Relaxed surfaces of ScZr4N4 (C2/m)

Miller indices refer to the conventional cell with roughly a = 10.7 Å, b = 3.2 Å, c = 7.9 Å, beta = 119.5°. A slab's termination, or an adsorbate's site, needn't be the most stable one. Unless it was free, the lattice is the bulk crystal's, which may come from another functional.

A (31-2) slab (16 N, 4 Sc and 16 Zr atoms), relaxed in r2SCAN:
36
Lattice="7.1758 0 0 -0.0516 7.261 0 0 0 22.0409" pbc="T T F"
N 2.148 0.746 7.492
N 0.664 5.066 7.541
Zr 2.747 5.921 7.546
N 4.951 6.52 7.538
N 6.44 2.207 7.6
Zr 4.358 1.351 7.68
Zr 1.345 2.864 7.681
Zr 5.763 4.426 7.69
Sc 7.121 7.25 7.683
N 7.141 0 9.844
Zr 2.128 0.709 9.819
N 4.333 1.457 9.828
N 1.376 2.879 9.817
N 5.725 4.339 9.85
Sc 6.449 2.149 9.918
Zr 0.686 5.079 9.915
Zr 4.988 6.553 9.906
Zr 3.58 3.557 9.959
Zr 4.294 1.416 12.125
Zr 1.4 2.937 12.082
Sc 5.707 4.346 12.123
Zr 7.116 7.203 12.135
N 6.431 2.156 12.191
N 3.604 3.616 12.224
N 0.647 5.038 12.213
Zr 2.852 5.785 12.222
N 5.015 6.494 12.197
Zr 6.393 2.069 14.351
Zr 3.635 3.63 14.359
N 5.716 4.288 14.441
Zr 0.622 5.143 14.361
Sc 4.983 6.506 14.358
Zr 2.233 0.573 14.495
N 4.316 1.428 14.5
N 2.832 5.749 14.549
N -0.022 7.235 14.503

A (31-2) slab with H added as an adsorbate (1 H, 16 N, 4 Sc and 16 Zr atoms), relaxed in r2SCAN with the first 18 atoms held:
37
Lattice="7.1758 0 0 -0.0516 7.261 0 0 0 22.0409" pbc="T T F"
N 2.148 0.746 6.242
N 6.44 2.207 6.35
N 0.664 5.066 6.291
Zr 2.747 5.921 6.296
N 4.951 6.52 6.288
Zr 4.358 1.351 6.43
Zr 1.345 2.864 6.431
Zr 5.763 4.426 6.44
Sc 7.121 7.25 6.433
N 7.141 0 8.594
Zr 2.128 0.709 8.569
N 4.333 1.457 8.578
N 1.376 2.879 8.567
N 5.725 4.339 8.6
Sc 6.449 2.149 8.668
Zr 3.58 3.557 8.709
Zr 0.686 5.079 8.665
Zr 4.988 6.553 8.656
Zr 1.409 2.932 10.825
Zr 4.298 1.416 10.867
N 6.428 2.159 10.94
Sc 5.708 4.346 10.868
N 5.022 6.501 10.949
Zr 7.121 7.205 10.884
N 3.608 3.62 10.973
N 0.65 5.036 10.963
Zr 2.853 5.793 10.964
H 1.376 2.931 13.036
Zr 6.398 2.072 13.097
Zr 3.653 3.642 13.11
Zr 0.624 5.156 13.103
Sc 4.989 6.514 13.112
Zr 2.238 0.574 13.225
N 4.32 1.422 13.245
N 5.719 4.292 13.194
N 2.842 5.746 13.292
N -0.025 7.237 13.258

A (31-2) slab with H added as an adsorbate (1 H, 16 N, 4 Sc and 16 Zr atoms), relaxed in r2SCAN with the first 18 atoms held:
37
Lattice="7.1758 0 0 -0.0516 7.261 0 0 0 22.0409" pbc="T T F"
N 2.148 0.746 6.242
N 6.44 2.207 6.35
N 0.664 5.066 6.291
Zr 2.747 5.921 6.296
N 4.951 6.52 6.288
Zr 4.358 1.351 6.43
Zr 1.345 2.864 6.431
Zr 5.763 4.426 6.44
Sc 7.121 7.25 6.433
N 7.141 0 8.594
Zr 2.128 0.709 8.569
N 4.333 1.457 8.578
N 1.376 2.879 8.567
N 5.725 4.339 8.6
Sc 6.449 2.149 8.668
Zr 3.58 3.557 8.709
Zr 0.686 5.079 8.665
Zr 4.988 6.553 8.656
Zr 1.422 2.954 10.822
Zr 4.272 1.402 10.878
N 6.425 2.149 10.947
Sc 5.706 4.341 10.876
Zr -0.044 7.209 10.874
N 3.609 3.604 10.998
N 0.655 5.05 10.966
Zr 2.872 5.761 10.974
N 5.029 6.496 10.956
Zr 6.403 2.072 13.071
Zr 0.644 5.184 13.092
Sc 4.987 6.478 13.107
N 0.063 0.006 13.237
N 4.396 1.39 13.192
Zr 3.604 3.566 13.168
N 5.746 4.285 13.216
Zr 2.283 0.637 13.327
N 2.836 5.754 13.314
H 2.297 2.444 14.423
